Relaxed structures from a DFT study of HexSH adsorbed on bare monoclinic WO3(001)

They can include metastable forms and reference structures, such as a clean host or a free molecule. Learned potentials proposed many of the starting structures, and made any amorphous part.

A slab (C6H14O96SW32), relaxed in r2SCAN+rVV10 with the first 64 atoms held:
149
Lattice="10.4162 0 0 -0.0416 10.4161 0 0 0 40" pbc="T T F"
O 4.424 1.112 5
O 9.318 1.441 5.007
O 9.612 6.32 5
O 4.089 6.649 5.007
W 4.149 1.048 6.661
W 9.277 1.123 6.662
O 8.126 4.812 6.746
O 2.88 4.854 6.699
W 4.048 6.331 6.662
W 9.336 6.256 6.661
O 2.897 10.02 6.746
O 8.067 10.062 6.699
O 2.665 2.281 6.782
O 5.561 5.127 6.781
O 7.852 7.489 6.782
O 0.332 10.335 6.781
O 7.856 2.3 7.171
O 0.109 2.528 7.24
O 5.28 2.561 7.194
O 0.368 5.108 7.168
O 2.628 7.508 7.171
O 5.297 7.737 7.24
O 0.051 7.769 7.194
O 5.555 10.316 7.168
W 1.564 3.659 7.407
W 6.673 3.763 7.408
W 6.751 8.867 7.407
W 1.444 8.971 7.408
O 9.296 0.739 8.964
O 3.805 1.02 8.976
O 4.067 5.947 8.964
O 8.992 6.228 8.976
O 1.916 3.687 9.095
O 6.723 4.072 9.104
O 7.103 8.895 9.095
O 1.494 9.28 9.104
W 4.215 0.994 10.665
W 9.344 1.102 10.664
O 0.459 2.131 10.727
O 5.624 2.179 10.667
O 8.207 2.538 10.728
O 0.05 4.708 10.725
W 9.402 6.202 10.665
W 4.115 6.31 10.664
O 5.646 7.339 10.727
O 0.395 7.387 10.667
O 2.978 7.746 10.728
O 5.237 9.916 10.725
O 3.039 2.491 11.233
O 5.211 4.751 11.222
O 2.626 5.152 11.223
O 8.226 7.699 11.233
O -0.018 9.959 11.222
O 7.813 10.36 11.223
W 1.601 3.622 11.293
W 6.707 3.693 11.293
O 7.883 5.107 11.284
W 6.788 8.83 11.293
W 1.478 8.902 11.293
O 2.654 10.315 11.284
O 4.554 1.029 12.857
O 9.432 1.367 12.868
O 9.741 6.237 12.857
O 4.203 6.575 12.868
O 6.738 3.25 12.977
O 1.207 3.586 12.988
O 1.506 8.456 12.975
O 6.398 8.788 12.989
W 9.468 0.917 14.548
W 4.154 0.975 14.548
O 8.259 9.921 14.549
O 2.723 2.124 14.61
O 3.076 4.713 14.559
O 8.331 4.664 14.609
O 5.749 5.087 14.615
W 4.239 6.127 14.55
W 9.352 6.182 14.563
O 3.096 9.869 14.585
O 0.518 10.293 14.61
O 7.923 7.33 14.654
O 7.967 2.08 15.113
O 5.294 2.49 15.127
O 0.508 5.122 15.104
O 2.744 7.292 15.114
O 0.074 7.698 15.132
O 5.681 10.334 15.093
O 0.133 2.443 15.178
W 6.819 3.507 15.167
W 1.549 3.608 15.176
O 5.326 7.652 15.181
W 1.594 8.718 15.172
W 6.733 8.826 15.176
O 9.465 0.539 16.72
O 3.832 0.877 16.716
O 4.23 5.769 16.734
O 9.107 6.079 16.792
O 1.965 3.575 16.866
O 6.88 3.896 16.864
O 7.125 8.848 16.87
O 1.664 9.116 16.867
W 4.228 0.943 18.395
W 9.501 0.868 18.413
W 4.274 6.087 18.43
O 5.678 2.071 18.47
W 9.452 6.146 18.502
O 0.475 7.291 18.543
O 8.347 2.337 18.597
O 5.685 7.26 18.631
O 3.104 7.556 18.63
O 0.518 2.012 18.674
O 0.176 4.643 18.66
O 5.342 9.912 18.698
O 3.154 2.341 19.047
O 5.362 4.675 19.035
O 8.287 7.572 18.965
O 0.134 9.88 19.043
W 6.884 3.505 19.101
O 2.802 5.028 19.061
O 8.034 4.963 19.135
W 1.676 8.74 19.137
O 2.829 10.211 19.135
O 8.004 10.253 19.107
W 1.654 3.544 19.157
W 6.839 8.769 19.16
O 6.819 3.085 20.744
O 1.414 3.506 20.836
O 1.643 8.4 20.797
O 6.582 8.662 20.83
H 4.458 6.838 20.868
S 9.832 6.371 21.289
H 0.731 6.116 21.386
H 8.432 4.466 21.512
H 3.901 5.303 21.598
H 6.714 6.008 21.579
C 4.079 6.365 21.788
H 3.128 6.848 22.011
C 9.218 4.869 22.142
H 10.039 4.157 22.154
C 6.398 5.803 22.611
H 6.191 4.728 22.654
C 5.113 6.573 22.885
H 5.335 7.639 22.977
H 7.884 7.168 23.345
C 8.691 5.17 23.537
C 7.527 6.158 23.572
H 4.697 6.251 23.845
H 8.361 4.21 23.95
H 9.505 5.525 24.175
H 7.137 6.194 24.595

A slab (C6H14O96SW32), relaxed in r2SCAN+rVV10 with the first 64 atoms held:
149
Lattice="10.4162 0 0 -0.0416 10.4161 0 0 0 40" pbc="T T F"
O 4.424 1.112 5
O 9.318 1.441 5.007
O 9.612 6.32 5
O 4.089 6.649 5.007
W 4.149 1.048 6.661
W 9.277 1.123 6.662
O 8.126 4.812 6.746
O 2.88 4.854 6.699
W 4.048 6.331 6.662
W 9.336 6.256 6.661
O 2.897 10.02 6.746
O 8.067 10.062 6.699
O 2.665 2.281 6.782
O 5.561 5.127 6.781
O 7.852 7.489 6.782
O 0.332 10.335 6.781
O 7.856 2.3 7.171
O 0.109 2.528 7.24
O 5.28 2.561 7.194
O 0.368 5.108 7.168
O 2.628 7.508 7.171
O 5.297 7.737 7.24
O 0.051 7.769 7.194
O 5.555 10.316 7.168
W 1.564 3.659 7.407
W 6.673 3.763 7.408
W 6.751 8.867 7.407
W 1.444 8.971 7.408
O 9.296 0.739 8.964
O 3.805 1.02 8.976
O 4.067 5.947 8.964
O 8.992 6.228 8.976
O 1.916 3.687 9.095
O 6.723 4.072 9.104
O 7.103 8.895 9.095
O 1.494 9.28 9.104
W 4.215 0.994 10.665
W 9.344 1.102 10.664
O 0.459 2.131 10.727
O 5.624 2.179 10.667
O 8.207 2.538 10.728
O 0.05 4.708 10.725
W 9.402 6.202 10.665
W 4.115 6.31 10.664
O 5.646 7.339 10.727
O 0.395 7.387 10.667
O 2.978 7.746 10.728
O 5.237 9.916 10.725
O 3.039 2.491 11.233
O 5.211 4.751 11.222
O 2.626 5.152 11.223
O 8.226 7.699 11.233
O -0.018 9.959 11.222
O 7.813 10.36 11.223
W 1.601 3.622 11.293
W 6.707 3.693 11.293
O 7.883 5.107 11.284
W 6.788 8.83 11.293
W 1.478 8.902 11.293
O 2.654 10.315 11.284
O 4.554 1.029 12.857
O 9.432 1.367 12.868
O 9.741 6.237 12.857
O 4.203 6.575 12.868
O 6.737 3.253 12.977
O 1.195 3.588 12.986
O 1.504 8.468 12.978
O 6.386 8.8 12.988
W 4.144 0.99 14.549
O 3.062 4.712 14.525
W 4.228 6.123 14.546
W 9.332 6.2 14.548
W 9.457 0.927 14.563
O 2.715 2.13 14.609
O 8.318 4.675 14.614
O 5.742 5.085 14.615
O 7.904 7.344 14.599
O 3.088 9.88 14.612
O 8.248 9.933 14.559
O 0.506 10.298 14.656
O 7.961 2.093 15.112
O 5.29 2.494 15.121
O 0.486 5.136 15.104
O 2.733 7.285 15.098
O 0.061 7.705 15.121
O 5.668 10.335 15.112
O 0.128 2.453 15.184
W 6.813 3.517 15.177
W 1.532 3.629 15.166
O 5.314 7.648 15.183
W 1.59 8.717 15.179
W 6.717 8.83 15.166
O 3.84 0.93 16.742
O 4.198 5.714 16.705
O 9.027 6.144 16.728
O 9.42 0.594 16.788
O 1.96 3.632 16.851
O 6.865 3.891 16.88
O 7.141 8.81 16.855
O 1.676 9.055 16.884
W 4.18 0.971 18.433
W 4.297 6.042 18.397
W 9.375 6.177 18.417
W 9.54 0.852 18.512
O 5.699 7.232 18.523
O 0.521 2.056 18.585
O 5.658 2.078 18.589
O 0.461 7.243 18.607
O 5.308 9.902 18.648
O 8.322 2.36 18.656
O 0.12 4.689 18.662
O 3.144 7.54 18.701
O 3.098 2.376 19.006
O 8.313 7.573 19.02
O 0.149 9.828 18.991
W 6.92 3.485 19.142
W 1.609 3.599 19.137
O 5.357 4.683 19.059
O 8.036 5.005 19.133
O 2.794 5.055 19.067
W 6.777 8.779 19.103
O 2.8 10.202 19.127
O 7.953 10.222 19.079
W 1.7 8.676 19.16
O 6.881 3.164 20.812
O 1.362 3.526 20.808
O 1.626 8.407 20.831
O 6.47 8.604 20.761
H 4.675 1.378 20.915
S 9.716 1.276 21.273
H 8.555 1.95 21.409
H 8.414 9.663 21.543
H 3.896 0.044 21.797
H 6.728 0.607 21.767
C 4.172 1.1 21.855
H 3.262 1.698 21.925
H 10.088 9.541 22.088
C 9.188 10.156 22.126
C 6.412 0.52 22.814
C 5.159 1.365 22.985
H 5.428 2.425 22.99
H 6.123 9.878 22.953
H 7.863 1.941 23.517
C 8.743 10.397 23.565
C 7.573 0.904 23.718
H 4.687 1.151 23.95
H 8.497 9.41 23.974
H 9.624 0.366 24.149
H 7.254 0.884 24.766

A slab (C6H14O96SW32), relaxed in r2SCAN+rVV10 with the first 64 atoms held:
149
Lattice="10.4162 0 0 -0.0416 10.4161 0 0 0 40" pbc="T T F"
O 4.424 1.112 5
O 9.318 1.441 5.007
O 9.612 6.32 5
O 4.089 6.649 5.007
W 4.149 1.048 6.661
W 9.277 1.123 6.662
O 8.126 4.812 6.746
O 2.88 4.854 6.699
W 4.048 6.331 6.662
W 9.336 6.256 6.661
O 2.897 10.02 6.746
O 8.067 10.062 6.699
O 2.665 2.281 6.782
O 5.561 5.127 6.781
O 7.852 7.489 6.782
O 0.332 10.335 6.781
O 7.856 2.3 7.171
O 0.109 2.528 7.24
O 5.28 2.561 7.194
O 0.368 5.108 7.168
O 2.628 7.508 7.171
O 5.297 7.737 7.24
O 0.051 7.769 7.194
O 5.555 10.316 7.168
W 1.564 3.659 7.407
W 6.673 3.763 7.408
W 6.751 8.867 7.407
W 1.444 8.971 7.408
O 9.296 0.739 8.964
O 3.805 1.02 8.976
O 4.067 5.947 8.964
O 8.992 6.228 8.976
O 1.916 3.687 9.095
O 6.723 4.072 9.104
O 7.103 8.895 9.095
O 1.494 9.28 9.104
W 4.215 0.994 10.665
W 9.344 1.102 10.664
O 0.459 2.131 10.727
O 5.624 2.179 10.667
O 8.207 2.538 10.728
O 0.05 4.708 10.725
W 9.402 6.202 10.665
W 4.115 6.31 10.664
O 5.646 7.339 10.727
O 0.395 7.387 10.667
O 2.978 7.746 10.728
O 5.237 9.916 10.725
O 3.039 2.491 11.233
O 5.211 4.751 11.222
O 2.626 5.152 11.223
O 8.226 7.699 11.233
O -0.018 9.959 11.222
O 7.813 10.36 11.223
W 1.601 3.622 11.293
W 6.707 3.693 11.293
O 7.883 5.107 11.284
W 6.788 8.83 11.293
W 1.478 8.902 11.293
O 2.654 10.315 11.284
O 4.554 1.029 12.857
O 9.432 1.367 12.868
O 9.741 6.237 12.857
O 4.203 6.575 12.868
O 6.738 3.249 12.977
O 1.205 3.597 12.989
O 1.512 8.454 12.975
O 6.386 8.805 12.986
W 9.475 0.915 14.546
W 9.328 6.202 14.547
O 8.251 9.928 14.547
W 4.147 0.992 14.55
O 2.722 2.138 14.613
O 3.065 4.729 14.584
O 8.316 4.672 14.601
O 5.741 5.085 14.623
W 4.246 6.135 14.562
O 7.905 7.349 14.596
O 3.095 9.882 14.606
O 0.52 10.289 14.588
O 7.972 2.08 15.121
O 5.296 2.493 15.119
O 0.473 5.128 15.118
O 2.743 7.298 15.123
O 0.066 7.701 15.125
O 5.673 10.341 15.12
O 0.129 2.441 15.166
W 6.826 3.504 15.171
W 1.532 3.631 15.172
O 5.325 7.66 15.177
W 1.594 8.718 15.168
W 6.729 8.843 15.179
O 9.489 0.501 16.707
O 3.841 0.931 16.749
O 8.978 6.155 16.719
O 4.259 5.805 16.791
O 1.916 3.594 16.866
O 6.88 3.88 16.87
O 7.153 8.822 16.869
O 1.649 9.123 16.861
W 9.487 0.874 18.392
W 9.313 6.24 18.409
W 4.116 1.02 18.451
W 4.269 6.107 18.511
O 7.987 2.049 18.555
O 0.117 2.385 18.584
O 2.757 7.299 18.599
O 0.092 7.64 18.563
O 5.389 7.595 18.589
O 5.32 2.401 18.663
O 0.383 5.072 18.667
O 5.592 10.26 18.675
O 2.713 2.083 19.011
O 0.422 10.25 19.034
W 6.907 3.494 19.122
W 1.533 3.637 19.139
O 3.034 4.731 19.055
O 8.317 4.732 19.067
O 5.655 4.978 19.053
O 7.961 7.31 19.082
W 1.64 8.722 19.116
O 3.091 9.931 19.117
O 8.261 9.991 19.133
W 6.745 8.859 19.158
O 6.921 3.175 20.786
O 1.246 3.585 20.807
O 1.524 8.413 20.778
O 6.434 8.817 20.827
H 4.486 1.134 21.081
H 4.651 3.629 21.193
H 4.414 7.877 21.206
H 6.251 5.7 21.334
S 4.021 6.593 21.265
H 2.861 1.49 21.68
C 3.868 1.205 21.998
C 5.521 5.953 22.102
H 3.296 9.519 22.068
C 4.342 3.687 22.24
H 3.29 3.987 22.23
H 5.912 6.779 22.695
C 3.798 10.265 22.683
C 4.47 2.304 22.864
H 4.809 9.915 22.907
H 5.528 2.079 23.038
C 5.179 4.744 22.959
H 6.132 4.303 23.268
H 3.247 10.327 23.624
H 3.982 2.293 23.846
H 4.666 5.069 23.87

A slab (C6H14O96SW32), relaxed in r2SCAN+rVV10 with the first 64 atoms held:
149
Lattice="10.4162 0 0 -0.0416 10.4161 0 0 0 40" pbc="T T F"
O 4.424 1.112 5
O 9.318 1.441 5.007
O 9.612 6.32 5
O 4.089 6.649 5.007
W 4.149 1.048 6.661
W 9.277 1.123 6.662
O 8.126 4.812 6.746
O 2.88 4.854 6.699
W 4.048 6.331 6.662
W 9.336 6.256 6.661
O 2.897 10.02 6.746
O 8.067 10.062 6.699
O 2.665 2.281 6.782
O 5.561 5.127 6.781
O 7.852 7.489 6.782
O 0.332 10.335 6.781
O 7.856 2.3 7.171
O 0.109 2.528 7.24
O 5.28 2.561 7.194
O 0.368 5.108 7.168
O 2.628 7.508 7.171
O 5.297 7.737 7.24
O 0.051 7.769 7.194
O 5.555 10.316 7.168
W 1.564 3.659 7.407
W 6.673 3.763 7.408
W 6.751 8.867 7.407
W 1.444 8.971 7.408
O 9.296 0.739 8.964
O 3.805 1.02 8.976
O 4.067 5.947 8.964
O 8.992 6.228 8.976
O 1.916 3.687 9.095
O 6.723 4.072 9.104
O 7.103 8.895 9.095
O 1.494 9.28 9.104
W 4.215 0.994 10.665
W 9.344 1.102 10.664
O 0.459 2.131 10.727
O 5.624 2.179 10.667
O 8.207 2.538 10.728
O 0.05 4.708 10.725
W 9.402 6.202 10.665
W 4.115 6.31 10.664
O 5.646 7.339 10.727
O 0.395 7.387 10.667
O 2.978 7.746 10.728
O 5.237 9.916 10.725
O 3.039 2.491 11.233
O 5.211 4.751 11.222
O 2.626 5.152 11.223
O 8.226 7.699 11.233
O -0.018 9.959 11.222
O 7.813 10.36 11.223
W 1.601 3.622 11.293
W 6.707 3.693 11.293
O 7.883 5.107 11.284
W 6.788 8.83 11.293
W 1.478 8.902 11.293
O 2.654 10.315 11.284
O 4.554 1.029 12.857
O 9.432 1.367 12.868
O 9.741 6.237 12.857
O 4.203 6.575 12.868
O 6.73 3.256 12.977
O 1.201 3.591 12.988
O 1.507 8.463 12.977
O 6.385 8.8 12.987
W 9.459 0.92 14.547
W 4.148 0.99 14.55
W 9.328 6.196 14.547
O 8.253 9.921 14.537
O 2.72 2.135 14.609
O 3.058 4.725 14.558
O 8.315 4.669 14.601
O 5.735 5.088 14.65
W 4.229 6.134 14.562
O 7.902 7.34 14.602
O 3.091 9.885 14.616
O 0.512 10.295 14.616
O 7.961 2.077 15.094
O 5.29 2.495 15.128
O 0.478 5.125 15.118
O 2.734 7.304 15.11
O 0.059 7.699 15.123
O 5.675 10.343 15.11
O 0.127 2.442 15.18
W 6.819 3.51 15.178
W 1.532 3.624 15.172
O 5.32 7.661 15.182
W 1.581 8.725 15.175
W 6.723 8.837 15.17
O 9.431 0.535 16.722
O 8.996 6.132 16.722
O 3.845 0.929 16.751
O 4.195 5.801 16.76
O 1.95 3.595 16.861
O 6.916 3.848 16.882
O 7.154 8.836 16.858
O 1.629 9.108 16.874
W 9.522 0.847 18.417
W 4.186 0.959 18.441
W 9.37 6.168 18.405
W 4.303 6.088 18.481
O 0.501 2.033 18.583
O 5.673 2.041 18.623
O 0.124 4.694 18.632
O 0.423 7.275 18.558
O 5.719 7.266 18.559
O 3.09 7.57 18.608
O 8.349 2.323 18.717
O 5.317 9.896 18.687
O 5.38 4.635 18.956
O 8.302 7.565 19.03
O 3.109 2.357 19.052
W 1.602 3.585 19.128
O 2.775 5.024 19.061
O 8.044 4.992 19.145
W 1.677 8.688 19.14
W 6.808 8.798 19.14
O 0.126 9.887 19.057
O 7.987 10.249 19.094
W 6.911 3.485 19.162
O 2.804 10.199 19.153
O 6.818 3.233 20.835
O 1.293 3.487 20.792
O 1.625 8.325 20.791
O 6.548 8.669 20.809
H 4.157 4.11 21.139
S 4.435 6.481 21.243
H 5.762 6.279 21.337
H 3.447 10.012 21.738
H 2.822 4.935 21.944
C 3.909 4.864 21.885
H 3.67 2.126 21.965
H 4.996 9.782 22.553
H 5.249 1.93 22.712
C 3.925 9.916 22.717
C 4.178 2.01 22.931
H 5.599 4.434 23.129
C 4.513 4.535 23.237
H 3.54 9 23.167
C 3.688 0.722 23.578
H 2.613 0.804 23.773
C 3.929 3.239 23.8
H 4.331 5.359 23.931
H 2.85 3.364 23.95
H 4.169 0.604 24.556
H 4.361 3.067 24.791

A slab (C6H14O96SW32), relaxed in r2SCAN+rVV10 with the first 64 atoms held:
149
Lattice="10.4162 0 0 -0.0416 10.4161 0 0 0 40" pbc="T T F"
O 4.424 1.112 5
O 9.318 1.441 5.007
O 9.612 6.32 5
O 4.089 6.649 5.007
W 4.149 1.048 6.661
W 9.277 1.123 6.662
O 8.126 4.812 6.746
O 2.88 4.854 6.699
W 4.048 6.331 6.662
W 9.336 6.256 6.661
O 2.897 10.02 6.746
O 8.067 10.062 6.699
O 2.665 2.281 6.782
O 5.561 5.127 6.781
O 7.852 7.489 6.782
O 0.332 10.335 6.781
O 7.856 2.3 7.171
O 0.109 2.528 7.24
O 5.28 2.561 7.194
O 0.368 5.108 7.168
O 2.628 7.508 7.171
O 5.297 7.737 7.24
O 0.051 7.769 7.194
O 5.555 10.316 7.168
W 1.564 3.659 7.407
W 6.673 3.763 7.408
W 6.751 8.867 7.407
W 1.444 8.971 7.408
O 9.296 0.739 8.964
O 3.805 1.02 8.976
O 4.067 5.947 8.964
O 8.992 6.228 8.976
O 1.916 3.687 9.095
O 6.723 4.072 9.104
O 7.103 8.895 9.095
O 1.494 9.28 9.104
W 4.215 0.994 10.665
W 9.344 1.102 10.664
O 0.459 2.131 10.727
O 5.624 2.179 10.667
O 8.207 2.538 10.728
O 0.05 4.708 10.725
W 9.402 6.202 10.665
W 4.115 6.31 10.664
O 5.646 7.339 10.727
O 0.395 7.387 10.667
O 2.978 7.746 10.728
O 5.237 9.916 10.725
O 3.039 2.491 11.233
O 5.211 4.751 11.222
O 2.626 5.152 11.223
O 8.226 7.699 11.233
O -0.018 9.959 11.222
O 7.813 10.36 11.223
W 1.601 3.622 11.293
W 6.707 3.693 11.293
O 7.883 5.107 11.284
W 6.788 8.83 11.293
W 1.478 8.902 11.293
O 2.654 10.315 11.284
O 4.554 1.029 12.857
O 9.432 1.367 12.868
O 9.741 6.237 12.857
O 4.203 6.575 12.868
O 6.744 3.257 12.978
O 1.212 3.583 12.989
O 1.509 8.464 12.977
O 6.402 8.789 12.99
W 4.161 0.982 14.55
W 4.239 6.129 14.55
W 9.47 0.923 14.552
O 2.723 2.125 14.63
O 3.084 4.708 14.561
O 8.336 4.674 14.636
O 5.753 5.094 14.624
W 9.361 6.191 14.564
O 3.1 9.874 14.602
O 8.267 9.923 14.564
O 0.524 10.303 14.629
O 7.923 7.332 14.66
O 7.969 2.083 15.111
O 5.294 2.497 15.108
O 0.519 5.135 15.082
O 2.739 7.29 15.109
O 0.074 7.712 15.124
O 5.688 10.341 15.084
O 0.13 2.456 15.177
W 6.822 3.512 15.173
W 1.549 3.616 15.178
O 5.318 7.659 15.172
W 1.601 8.725 15.183
W 6.731 8.826 15.172
O 9.477 0.567 16.741
O 3.876 0.893 16.723
O 4.222 5.778 16.735
O 9.168 6.097 16.799
O 1.935 3.617 16.877
O 6.859 3.864 16.875
O 7.1 8.836 16.87
O 1.675 9.095 16.884
W 9.516 0.857 18.442
W 4.221 0.951 18.412
W 4.282 6.057 18.437
W 9.441 6.173 18.518
O 5.699 2.039 18.589
O 0.492 7.296 18.602
O 0.521 2.034 18.671
O 8.359 2.351 18.661
O 5.686 7.235 18.679
O 3.134 7.567 18.712
O 5.313 9.886 18.704
O 0.159 4.675 18.79
O 8.293 7.607 18.941
O 3.162 2.377 18.986
O 5.345 4.656 19.038
O 7.975 10.257 19.047
W 6.912 3.5 19.142
O 8.004 4.995 19.056
O 2.797 5.055 19.09
O 0.137 9.881 19.054
O 2.817 10.238 19.149
W 1.648 3.551 19.171
W 1.7 8.721 19.175
W 6.809 8.78 19.156
O 6.886 3.209 20.811
O 1.63 8.434 20.844
O 6.615 8.704 20.837
O 1.499 3.413 20.851
H 8.993 1.37 20.99
S 9.313 6.459 21.353
H 9.553 7.78 21.373
H 9.59 3.491 21.863
H 10.26 0.636 21.994
C 9.198 0.896 21.96
H 0.776 5.133 21.968
H 8.564 10.397 22.006
C 0.254 5.942 22.474
H 0.935 6.788 22.548
C 9.633 3.178 22.914
C 8.826 1.895 23.05
H 7.759 2.123 22.982
H 0.273 2.963 23.111
H 8.187 4.676 23.434
C 9.161 4.327 23.794
C 10.15 5.495 23.834
H 8.996 1.451 24.037
H 0.617 5.197 24.412
H 9.704 6.345 24.357
H 9.002 3.975 24.818
